Relaxed structures: amorphous Si75Zr25 oxynitride with 7% N

A learned potential made each cell by melting and quenching, and DFT then relaxed it at 0 K.

A cell of the glass, with its volume free (N4O60Si25Zr8), relaxed in r2SCAN+rVV10:
97
Lattice="10.8466 0 0 0 10.8466 0 0 0 10.8466" pbc="T T T"
O 9.151 0.563 0.019
O 6.472 5.74 0.074
Si 1.864 2.076 0.643
O 3.484 2.018 0.716
O 6.37 3.268 0.843
Si 2.558 8.461 1.323
O 7.537 9.805 1.264
Zr 5.082 5.987 1.51
O 1.012 7.942 1.616
O 3.543 7.266 1.691
O 9.819 6.458 2.02
O 6.186 7.596 2.037
O 1.252 2.074 2.134
O 8.556 3.783 2.154
O 2.759 9.811 2.164
Si 6.554 9.129 2.332
Si 7.002 3.396 2.376
O 1.34 5.225 2.457
Si 0.5 6.634 2.485
O 5.301 10.151 2.482
O 3.953 4.636 2.831
O 6.825 1.985 3.184
N 6.461 4.83 3.202
Si 3.88 10.454 3.151
O 3.5 1.177 3.339
Zr 8.605 5.446 3.281
Si 2.458 4.623 3.443
Si 1.958 1.707 3.534
O 7.401 9.218 3.696
O 0.521 6.95 4.091
O 2.094 3.226 4.176
N 1.127 0.483 4.364
O 9.082 1.098 4.386
O 9.923 9.447 4.375
Si 7.533 1.612 4.597
O 3.732 9.78 4.617
Si 10.368 0.143 4.739
O 2.771 5.75 4.651
Si 8.521 8.694 4.68
O 9.426 4.447 4.757
O 8.499 7.076 4.787
Zr 5.016 5.1 4.853
O 5.731 6.845 5.057
Si 1.503 6.624 5.342
O 6.685 0.462 5.385
O 7.472 2.957 5.529
Zr 2.317 10.19 5.857
Si 8.78 3.806 6.104
N 1.995 8.039 6.064
O 7.962 9.084 6.196
O 3.874 3.782 6.336
O 10.543 0.097 6.393
O 0.905 5.514 6.395
O 3.168 1.021 6.526
Zr 7.178 6.663 6.541
Si 7.192 10.48 6.682
O 9.704 2.632 6.756
O 5.873 5.094 6.778
Si 3.076 2.521 7.052
O 1.505 2.97 7.09
N 8.474 5.086 7.185
Si 9.751 1.144 7.375
O 8.224 0.585 7.488
Si 1.043 4.435 7.6
Si 2.542 7.719 7.632
O 6.017 9.953 7.643
O 3.784 6.699 7.796
O 3.023 9.271 8.037
Zr 4.46 4.798 8.222
O 6.691 7.45 8.248
O 3.773 2.716 8.532
O 1.234 7.407 8.516
O 10.633 4.398 8.579
O 2.261 4.845 8.641
Si 9.183 5.11 8.741
O 10.528 1.093 8.751
Si 6.369 8.893 8.869
O 5.903 3.692 9.294
O 9.398 6.606 9.333
Si 3.628 9.579 9.546
O 3.852 0.284 9.62
O 7.679 9.483 9.604
O 5.042 8.797 9.794
O 8.401 4.209 9.875
O 10.684 9.521 9.997
Si 10.584 0.268 10.146
Zr 0.119 7.556 10.079
Zr 4.86 1.897 10.169
Si 2.204 4.881 10.326
Si 6.901 4.275 10.44
O 6.518 0.832 10.461
O 3.811 5.08 10.577
O 2.585 8.862 10.588
O 1.093 0.833 10.809
O 1.542 3.475 10.756
O 1.232 6.042 10.806
Si 7.718 10.651 10.759

A cell of the glass, with its volume free (N4O60Si25Zr8), relaxed in r2SCAN+rVV10:
97
Lattice="11.0185 0 0 0 11.0185 0 0 0 11.0185" pbc="T T T"
Si 8.864 8.046 0.02
Si 3.752 4.324 0.461
N 3.135 9.72 0.636
Zr 8.881 2.623 0.678
Si 1.251 5.411 0.717
O 4.752 1.068 0.772
O 6.734 2.937 0.835
O 6.329 6.06 0.801
O 9.139 6.663 0.799
O 2.245 4.162 0.994
O 8.081 9.037 1.005
O 1.836 6.824 1.239
Si 4.278 10.71 1.448
O 11.004 5.024 1.646
O 5.641 9.891 1.658
O 10.24 1.848 1.844
O 4.553 4.185 1.871
Si 9.603 5.715 1.988
O 8.59 4.393 2.12
Zr 2.553 8.356 2.111
Si 7.097 9.496 2.211
Zr 6.363 4.666 2.258
O 0.827 9.099 2.733
O 3.507 10.881 2.902
O 4.158 7.803 3.15
O 7.723 10.691 3.088
O 6.819 8.223 3.184
O 1.407 1.522 3.344
Si 10.812 1.565 3.307
N 9.536 6.226 3.581
O 10.331 0.017 3.788
Si 5.565 7.438 3.833
O 7.087 3.421 3.908
O 5.997 5.877 3.869
Si 2.56 0.579 4.031
Si 0.345 9.761 4.111
O 10.063 2.65 4.283
O 1.135 6.472 4.438
Zr 8.979 4.308 4.493
Si 10.591 6.928 4.676
O 1.692 10.403 4.789
O 10.583 8.559 4.919
Zr 8.261 0.047 4.989
O 3.459 1.45 5.013
O 3.564 5.961 5.365
Si 6.715 3.028 5.487
O 1.874 4.004 5.467
O 5.503 7.832 5.457
O 6.982 1.442 5.608
Si 1.992 5.626 5.556
O 7.675 9.356 5.766
O 5.284 3.578 6.035
O 10.067 5.988 5.965
O 7.896 3.972 6.136
O 9.807 0.253 6.224
Zr 3.245 2.896 6.378
Si 6.592 8.465 6.505
Zr 4.978 5.802 6.706
O 1.416 6.122 7.016
O 7.091 7.025 7.157
Si 10.512 5.857 7.58
O 2.405 1.723 7.692
O 3.6 4.564 7.729
O 5.908 9.259 7.692
Si 9.887 0.187 7.814
O 4.131 7.064 7.904
O 10.992 4.322 7.961
O 8.349 0.34 8.34
O 8.978 5.621 8.253
O 10.76 7.312 8.286
O 10.577 9.827 8.28
O 10.846 1.344 8.379
Si 7.723 6.495 8.616
Zr 2.674 6.025 8.807
Si 1.358 1.493 8.896
O 3.985 9.981 9.149
O 6.404 5.71 9.191
Si 0.063 8.599 9.17
Si 5.448 9.304 9.24
O 1.691 8.634 9.499
O 6.305 1.693 9.59
Si 0.187 4.037 9.557
O 8.079 7.705 9.641
Si 7.443 0.512 9.662
O 1.779 0.225 9.804
O 1.27 2.837 9.776
Si 2.642 9.9 10.046
O 6.57 10.214 9.955
N 0.955 5.464 10.082
O 5.408 7.965 10.132
O 9.821 3.629 10.328
O 4.363 3.177 10.494
N 3.935 5.738 10.533
Si 5.498 6.376 10.455
O 10.301 8.651 10.594
O 8.42 0.891 10.883
Si 5.553 2.199 10.946

A cell of the glass, with its volume free (N6O61Si26Zr9), relaxed in r2SCAN+rVV10:
102
Lattice="11.2247 0 0 0 11.2247 0 0 0 11.2247" pbc="T T T"
O 1.912 1.864 0.04
Si 9.078 0.975 0.095
O 1.456 4.701 0.274
Si 2.819 5.553 0.391
O 9.102 7.798 0.381
Zr 6.689 8.169 0.36
O 10.139 5.231 0.539
Si 0.463 1.584 0.689
Si 6.934 2.697 0.908
O 4.535 0.006 0.963
Si 0.147 4.49 1.237
O 6.833 9.94 1.192
O 6.207 6.555 1.38
O 11.194 2.903 1.491
N 0.666 0.179 1.633
O 9.277 0.673 1.717
O 0.373 7.56 1.721
Si 10.005 7.968 1.743
O 7.177 4.059 1.783
Si 5.984 11.161 1.812
O 2.743 6.276 1.877
N 6.705 1.431 2.027
Zr 2.646 11.133 2.063
O 9.979 9.489 2.222
Si 6.365 5.324 2.432
Si 10.452 10.991 2.419
Si 1.325 6.565 2.626
O 0.508 5.164 2.695
O 2.851 1.661 2.803
O 9.246 7.16 2.904
O 4.986 4.751 3.048
O 5.438 10.556 3.236
O 7.166 5.892 3.723
O 2.596 10.082 3.656
O 7.195 8.563 3.94
O 10.546 0.079 3.998
Zr 7.493 1.74 4.009
Si 8.088 7.184 4.016
O 1.602 7.205 4.097
Si 2.441 2.187 4.295
O 0.826 2.254 4.426
Si 6.403 9.896 4.422
O 5.87 2.716 4.511
O 3.183 3.603 4.478
Si 4.779 3.938 4.451
O 9.331 2.264 4.635
O 7.42 11.135 4.733
Si 10.718 1.434 4.896
O 3.139 1.151 5.319
N 8.805 6.942 5.509
O 5.282 9.632 5.541
Zr 3.476 10.462 5.453
Si 1.713 7.299 5.69
O 5.047 4.784 5.778
O 10.296 9.212 6.126
O 2.062 8.822 6.218
O 0.261 6.899 6.407
N 10.993 0.867 6.507
O 2.675 6.271 6.453
Si 9.996 7.662 6.459
O 8.307 4.569 6.91
Si 8.07 6.16 6.869
O 0.764 3.454 7.078
Si 10.484 10.54 7.122
N 6.534 6.635 7.268
O 3.075 10.681 7.423
Zr 4.659 5.486 7.532
Si 0.15 2.089 7.721
Zr 1.267 5.221 7.806
O 9.252 7.056 7.843
Si 2.002 9.571 7.789
O 9.121 10.643 7.895
O 7.184 1.717 8.007
O 6.47 9.389 8.013
O 0.487 9.992 8.077
Si 6.319 7.855 8.383
O 10.005 2.552 8.461
Zr 8.192 3.341 8.478
O 2.987 4.916 8.595
O 1.308 1.49 8.717
O 4.704 7.36 8.709
Zr 7.34 11.106 8.707
O 5.545 4.233 8.886
O 2.441 8.556 8.936
O 0.029 5.844 9.184
O 3.706 2.434 9.518
O 8.262 4.905 9.727
O 5.66 0.126 9.834
Si 2.49 1.436 9.803
O 7.181 7.593 9.769
Si 3.652 7.959 9.841
Si 4.705 3.568 10.118
Zr 9.544 6.246 10.129
O 3.005 11.122 10.136
O 8.341 11.086 10.469
O 2.879 6.821 10.634
Si 4.505 10.621 10.592
O 10.585 1.24 10.78
N 4.644 8.937 10.799
O 5.754 2.791 11.07
O 8.266 2.4 11.209
O 4.059 4.605 11.216

A cell of the glass, with its volume free (N4O62Si25Zr9), relaxed in r2SCAN+rVV10:
100
Lattice="11.1343 0 0 0 11.1343 0 0 0 11.1343" pbc="T T T"
Zr 6.883 6.139 0.043
O 4.671 8.915 0.018
O 5.407 2.439 0.097
Zr 1.918 0.12 0.365
O 7.504 7.964 0.531
Si 7.612 9.542 0.532
O 2.763 1.982 0.68
O 8.868 5.618 0.897
Si 4.169 2.719 1.045
O 3.568 4.244 1.003
O 1.582 6.03 0.952
O 0.617 9.911 1.036
O 9.037 10.111 1.028
O 7.846 2.949 1.128
Zr 10.74 6.584 1.144
Zr 1.499 3.864 1.353
Si 4.952 9.401 1.511
O 6.413 10.109 1.508
O 3.787 10.61 1.802
Si 10.381 9.777 1.876
O 6.287 5.803 1.973
O 10.837 4.625 2.051
Zr 8.815 4.165 2.269
O 4.548 2.037 2.503
O 4.954 8.132 2.543
N 10.267 8.174 2.494
O 0.989 2.232 2.575
Si 5.367 6.614 3.013
O 10.484 11.021 2.961
Si 4.104 0.577 3.064
O 7.921 0.441 3.344
O 4.039 5.79 3.391
O 9.421 2.504 3.625
Si 9.417 0.858 3.667
O 2.435 3.825 3.732
O 8.766 6.279 3.762
O 7.439 4.169 3.917
Si 9.335 7.861 3.874
O 5.169 10.836 3.851
Si 1.787 2.269 3.976
N 2.757 0.8 4.091
O 8.092 8.848 4.155
O 6.215 6.611 4.444
Si 3.025 5.177 4.475
Si 7.502 5.672 4.629
Zr 6.905 10.418 4.632
O 1.949 6.391 4.756
O 2.672 9.038 4.755
O 10.239 7.782 5.208
Si 2.455 10.613 5.224
O 9.605 0.638 5.317
O 1.055 2.451 5.402
Zr 8.233 2.97 5.447
O 0.877 10.751 5.489
O 6.948 1.264 5.631
Si 2.344 7.708 5.672
O 3.656 4.733 5.904
O 7.902 5.126 6.098
O 9.915 3.345 6.317
O 5.923 9.903 6.32
Si 10.714 11.124 6.355
O 3.593 7.22 6.595
O 3.337 10.741 6.571
Si 0.201 2.697 6.749
O 1.158 8.102 6.703
Si 10.686 8.247 6.672
O 10.163 9.753 6.977
Si 3.94 5.727 7.206
Si 6.692 1.333 7.256
Si 4.763 10.439 7.301
O 7.145 2.911 7.386
N 11.075 1.168 7.508
O 5.511 5.637 7.57
O 5.25 0.833 7.773
O 0.87 3.676 7.849
O 10.015 7.364 7.803
O 7.818 0.337 7.866
Zr 7.198 4.92 8.179
O 3.096 5.319 8.516
O 4.59 9.384 8.514
O 10.18 5.17 9.081
Si 10.749 1.186 9.194
O 8.025 6.571 9.229
Si 9.657 6.704 9.21
Si 0.072 3.949 9.253
Si 8.081 0.198 9.46
O 10.19 2.697 9.491
O 9.676 0.07 9.612
O 2.775 7.761 9.82
Si 3.717 9.061 9.839
N 6.978 4.261 10.042
O 7.509 1.553 10.083
O 7.373 10.073 10.144
O 2.855 10.395 10.086
O 0.848 1.044 10.185
Zr 3.081 5.9 10.441
O 1.121 4.107 10.471
O 10.379 7.366 10.484
O 4.959 6.247 10.663
Si 6.959 2.828 10.888

A cell of the glass, with its volume free (N4O60Si25Zr8), relaxed in r2SCAN+rVV10:
97
Lattice="10.9995 0 0 0 10.9995 0 0 0 10.9995" pbc="T T T"
O 0.01 1.366 0.027
O 7.003 5.233 0.031
O 8.763 2.644 0.217
Si 6.478 6.782 0.238
O 10.766 4.072 0.365
O 2.791 3.115 0.627
O 7.779 7.597 0.698
Zr 3.332 7.762 0.732
Si 3.678 4.431 0.82
Si 3.021 1.541 0.877
O 2.635 5.667 0.957
O 1.27 7.908 1.162
O 5.251 6.86 1.326
O 6.983 1.03 1.388
Si 0.315 0.836 1.531
O 4.412 1.128 1.527
O 0.155 10.284 1.795
O 1.834 1.172 1.907
Zr 9.277 3.951 1.965
O 4.744 4.238 2.002
O 7.43 3.588 2.141
O 9.166 5.843 2.164
Si 8.487 7.351 2.158
O 9.755 8.309 2.247
Si 0.309 8.713 2.221
Si 5.747 1.041 2.449
O 10.305 1.778 2.492
O 3.833 8.478 2.574
Si 6.023 3.829 2.928
O 7.34 7.56 3.244
N 5.659 10.679 3.425
O 5.739 2.325 3.458
Zr 5.384 6.982 3.579
Si 4.277 9.633 3.631
O 0.882 8.487 3.715
N 6.325 5.1 3.928
O 2.975 10.523 3.941
Si 10.353 1.973 4.147
O 10.083 3.638 4.089
O 3.766 6.041 4.5
O 0.75 1.548 4.727
N 5.185 8.684 4.769
O 9.161 1.173 4.869
Si 6.271 10.008 4.904
O 10.426 6.198 5.038
O 7.888 9.886 5.059
Si 9.936 4.73 5.415
Zr 1.788 10.94 5.398
Si 6.861 5.006 5.482
O 10.558 9.971 5.55
Zr 0.415 7.901 5.577
Si 9.125 10.742 5.702
O 8.391 4.59 5.753
O 2.728 3.933 5.872
Si 3.138 5.531 5.866
O 5.962 3.851 6.213
O 6.591 6.449 6.185
O 2.005 9.103 6.238
O 3.011 1.188 6.311
O 5.742 10.768 6.296
O 1.976 6.567 6.369
O 10.758 4.078 6.624
Si 2.865 2.661 6.924
O 8.812 0.068 7.244
O 4.181 5.611 7.196
Si 5.093 4.258 7.489
O 0.069 7.866 7.68
O 4.686 8.565 7.665
Si 5.457 10.043 7.706
O 1.526 2.603 7.83
O 4.135 3.033 7.893
Zr 2.61 8.042 7.918
Zr 6.579 7.305 7.986
Si 0.365 3.687 8.059
O 8.507 7.135 8.246
O 6.96 9.462 8.182
O 6.207 4.712 8.602
O 2.357 9.82 8.746
Si 8.318 10.468 8.689
Si 9.871 7.869 8.793
O 4.731 10.953 8.808
O 0.933 4.93 8.915
O 10.232 2.936 8.961
O 9.431 9.38 9.155
Si 3.439 10.516 9.721
N 7.853 0.54 9.781
O 2.409 7.156 9.774
O 5.841 7.253 9.842
O 10.396 7.082 10.117
Si 6.048 4.249 10.173
O 2.849 0.824 10.445
O 4.503 4.652 10.444
O 6.299 2.706 10.459
Si 10.255 2.713 10.539
Zr 0.909 5.966 10.584
O 3.858 9.425 10.85
Si 7.428 1.588 10.912

A cell of the glass, with its volume free (N6O61Si26Zr9), relaxed in r2SCAN+rVV10:
102
Lattice="11.1221 0 0 0 11.1221 0 0 0 11.1221" pbc="T T T"
N 10.526 4.817 0.085
Si 8.957 3.996 0.156
N 8.945 2.371 0.281
O 6.599 6.801 0.621
Si 6.466 8.442 0.64
Si 0.917 4.311 0.816
O 1.88 8.315 0.834
O 1.751 5.679 0.885
Si 0.879 9.618 0.858
O 5.323 2.465 1.042
Si 9.358 1.006 1.122
O 7.902 4.575 1.251
O 10.504 9.111 1.294
O 10.889 1.184 1.677
O 3.814 7.06 1.744
Si 7.389 5.984 1.774
O 1.515 10.547 1.982
N 6.398 8.981 2.245
O 8.5 0.204 2.254
O 0.723 3.639 2.266
O 8.698 6.788 2.255
Si 2.471 7.793 2.322
Si 4.961 2.142 2.586
Zr 10.388 7.619 2.644
O 3.53 1.38 2.782
Si 0.061 2.273 2.834
O 6.345 5.88 3.03
O 1.172 7.191 3.061
O 5.976 1.034 3.207
O 9.662 2.765 3.205
O 4.878 3.6 3.322
O 3.175 8.939 3.29
Zr 5.033 7.955 3.487
Zr 7.098 10.599 3.461
Zr 2.39 0.114 3.653
Si 5.309 4.988 4.017
N 0.947 1.629 4.154
O 4.314 6.21 4.342
O 10.017 8.352 4.387
Si 9.034 3.127 4.63
O 8.712 4.734 4.658
O 5.619 9.412 4.721
O 7.651 2.357 4.92
O 6.144 4.615 5.351
Si 0.599 2.449 5.625
O 1.059 9.225 5.552
O 3.09 10.827 5.615
O 10.107 2.668 5.733
Si 7.593 5.181 5.749
N 7.88 10.882 5.707
Si 10.827 8.311 5.799
O 1.151 3.958 5.918
O 7.519 6.787 5.957
Si 7.34 1.348 6.167
O 5.731 1.084 6.347
O 0.174 6.871 6.333
Si 2.333 9.665 6.455
O 3.57 8.585 6.633
Zr 5.484 10.268 6.608
O 1.024 1.546 6.909
O 9.822 9.013 6.856
Si 8.46 9.925 7.015
O 2.916 6.052 7.076
O 8.066 4.525 7.154
Zr 1.12 5.384 7.288
Si 6.939 7.397 7.39
N 7.072 9.037 7.388
O 8.025 1.848 7.507
O 5.395 6.919 7.493
Si 3.828 7.258 7.617
O 1.726 9.923 7.939
Si 0.862 2.098 8.433
Si 8.55 5.224 8.506
O 10.195 5.441 8.517
O 4.84 10.27 8.532
O 8.913 10.608 8.495
O 1.899 3.424 8.583
O 7.823 6.677 8.576
O 10.484 2.382 8.855
O 3.422 7.644 9.115
O 1.556 0.991 9.378
Zr 8.64 1.531 9.369
O 1.265 6.102 9.444
Si 1.776 10.544 9.417
O 8.274 4.309 9.792
O 6.701 1.84 9.857
O 4.042 2.281 9.886
Si 2.929 3.444 9.931
Si 10.853 6.008 9.975
O 3.68 4.873 10.084
Zr 9.421 9.324 10.124
Si 4.611 10.076 10.106
O 10.193 7.446 10.244
O 3.005 10.152 10.343
O 0.563 9.933 10.376
Si 5.363 1.735 10.702
Zr 3.081 6.598 10.795
O 5.127 8.707 10.842
O 9.392 0.047 10.9
O 7.712 9.003 10.889
O 5.194 0.144 11.025
O 1.831 3.238 11.113
